Relaxed structures: I41/amd Sn(100) on P21/m HfTe3(001)

5 cells of Sn(100) on 4 of HfTe3(001), with [010] along [100]; the film is strained by +1.1% and −1.3% in the plane and −0.3% along its normal. The learned potential PET-MAD placed the film on the substrate, for up to three pairs of terminations. DFT then relaxed up to 6 Å on each side of the interface, with the rest of the substrate held and the rest of the film rigid, and the same atoms of each slab alone.

The interface (Hf16Sn40Te48), relaxed in r2SCAN+rVV10:
104
Lattice="0 5.9016 0 -15.7211 0 0 0 0 43.2" pbc="T T F"
Te -14.735 0.894 7.425
Te -10.805 0.894 7.425
Te -6.874 0.894 7.425
Te -2.944 0.894 7.425
Te -14.739 3.73 7.455
Te -10.809 3.73 7.455
Te -6.878 3.73 7.455
Te -2.948 3.73 7.455
Hf -12.772 2.304 9.106
Hf -8.841 2.304 9.106
Hf -4.911 2.304 9.106
Hf -0.981 2.304 9.106
Te -12.773 5.257 10.263
Te -8.842 5.257 10.263
Te -4.912 5.257 10.263
Te -0.982 5.257 10.263
Te -14.738 2.299 11.294
Te -10.808 2.299 11.294
Te -6.878 2.299 11.294
Te -2.948 2.299 11.294
Hf -14.738 5.257 12.442
Hf -10.808 5.257 12.442
Hf -6.878 5.257 12.442
Hf -2.948 5.257 12.442
Te -12.773 0.747 14.142
Te -8.843 0.747 14.142
Te -4.913 0.747 14.142
Te -0.983 0.747 14.142
Te -12.773 3.837 14.087
Te -8.843 3.837 14.087
Te -4.913 3.837 14.087
Te -0.983 3.837 14.087
Te -14.738 2.324 17.482
Te -10.808 2.324 17.482
Te -6.878 2.324 17.482
Te -2.948 2.324 17.482
Te -14.738 5.136 17.536
Te -10.808 5.136 17.536
Te -6.878 5.136 17.536
Te -2.948 5.136 17.536
Hf -12.773 3.716 19.181
Hf -8.843 3.716 19.181
Hf -4.913 3.716 19.181
Hf -0.983 3.716 19.181
Te -12.773 0.768 20.341
Te -8.848 0.77 20.337
Te -4.913 0.768 20.334
Te -0.977 0.767 20.337
Te -6.878 3.716 21.34
Te -2.948 3.715 21.34
Te -14.739 3.716 21.353
Te -10.808 3.716 21.352
Hf -14.736 0.769 22.505
Hf -10.81 0.767 22.505
Hf -6.881 0.767 22.499
Hf -2.944 0.769 22.499
Te -4.916 2.223 24.126
Te -0.993 2.217 24.15
Te -8.832 5.218 24.147
Te -4.909 5.211 24.123
Te -12.768 2.208 24.174
Te -8.832 2.218 24.152
Te -12.778 5.227 24.171
Te -0.994 5.218 24.151
Sn -4.907 2.243 27.339
Sn -4.927 5.197 27.334
Sn -14.365 2.244 27.436
Sn -11.194 2.242 27.415
Sn -8.037 2.241 27.357
Sn -1.785 2.245 27.381
Sn -14.36 5.197 27.413
Sn -11.191 5.195 27.434
Sn -8.049 5.195 27.38
Sn -1.798 5.198 27.356
Sn -12.728 2.242 30.103
Sn -9.57 2.244 30.096
Sn -6.438 2.243 30.107
Sn -3.311 2.241 30.116
Sn -0.174 2.241 30.119
Sn -12.832 5.194 30.103
Sn -9.666 5.197 30.117
Sn -6.528 5.198 30.114
Sn -3.403 5.197 30.106
Sn -0.269 5.194 30.094
Sn -14.541 2.241 33.029
Sn -11.397 2.241 33.029
Sn -8.253 2.241 33.029
Sn -5.108 2.241 33.029
Sn -1.964 2.241 33.029
Sn -14.156 5.194 33.03
Sn -11.012 5.194 33.03
Sn -7.868 5.194 33.03
Sn -4.724 5.194 33.03
Sn -1.579 5.194 33.03
Sn -12.756 2.247 35.778
Sn -9.612 2.247 35.778
Sn -6.468 2.247 35.778
Sn -3.324 2.247 35.778
Sn -0.179 2.247 35.778
Sn -12.82 5.199 35.781
Sn -9.676 5.199 35.781
Sn -6.532 5.199 35.781
Sn -3.387 5.199 35.781
Sn -0.243 5.199 35.781

The strained slab of I41/amd Sn(100) alone (Sn40), relaxed in r2SCAN+rVV10:
40
Lattice="0 5.9016 0 -15.7211 0 0 0 0 21.6" pbc="T T F"
Sn -14.337 2.249 6.626
Sn -11.193 2.248 6.624
Sn -8.049 2.246 6.623
Sn -4.905 2.247 6.625
Sn -1.76 2.249 6.625
Sn -14.372 5.2 6.625
Sn -11.228 5.199 6.626
Sn -8.083 5.196 6.628
Sn -4.939 5.197 6.626
Sn -1.795 5.199 6.626
Sn -12.711 2.249 9.292
Sn -9.566 2.247 9.29
Sn -6.423 2.246 9.291
Sn -3.279 2.248 9.292
Sn -0.135 2.249 9.292
Sn -12.852 5.199 9.292
Sn -9.707 5.198 9.294
Sn -6.562 5.197 9.294
Sn -3.419 5.198 9.293
Sn -0.274 5.2 9.292
Sn -14.539 2.241 12.266
Sn -11.395 2.241 12.266
Sn -8.25 2.241 12.266
Sn -5.106 2.241 12.266
Sn -1.962 2.241 12.266
Sn -14.154 5.194 12.267
Sn -11.01 5.194 12.267
Sn -7.865 5.194 12.267
Sn -4.721 5.194 12.267
Sn -1.577 5.194 12.267
Sn -12.754 2.247 15.014
Sn -9.61 2.247 15.014
Sn -6.466 2.247 15.014
Sn -3.321 2.247 15.014
Sn -0.177 2.247 15.014
Sn -12.818 5.199 15.017
Sn -9.674 5.199 15.017
Sn -6.529 5.199 15.017
Sn -3.385 5.199 15.017
Sn -0.241 5.199 15.017
